Relaxed crystal structures

TaSb3O10 (P1), relaxed in r2SCAN:
{"group": "P1", "cell": {"a": 6.832, "b": 4.811, "c": 5.463, "alpha": 89.74, "beta": 102.81, "gamma": 69.6}, "sites": [["Ta", "1a", 0.278, 0.113, 0.268], ["Sb", "1a", 0.299, 0.596, 0.7722], ["Sb", "1a", 0.7289, 0.3868, 0.2145], ["Sb", "1a", 0.7413, 0.8652, 0.7115], ["O", "1a", 0.0109, 0.081, 0.245], ["O", "1a", 0.0213, 0.9006, 0.7483], ["O", "1a", 0.2359, 0.303, 0.9553], ["O", "1a", 0.2303, 0.4507, 0.4509], ["O", "1a", 0.8155, 0.5054, 0.541], ["O", "1a", 0.8131, 0.6653, 0.0403], ["O", "1a", 0.6129, 0.1097, 0.3729], ["O", "1a", 0.6113, 0.2651, 0.8686], ["O", "1a", 0.423, 0.7031, 0.1167], ["O", "1a", 0.4259, 0.8551, 0.6164]]}

AlTaO4 (Cmmm), relaxed in PBE0:
{"group": "Cmmm", "cell": {"a": 6.369, "b": 6.495, "c": 2.987}, "sites": [["Ta", "2a", 0, 0, 0], ["Al", "2c", 0.5, 0, 0.5], ["O", "4g", 0.3083, 0, 0], ["O", "4j", 0, 0.2004, 0.5]]}
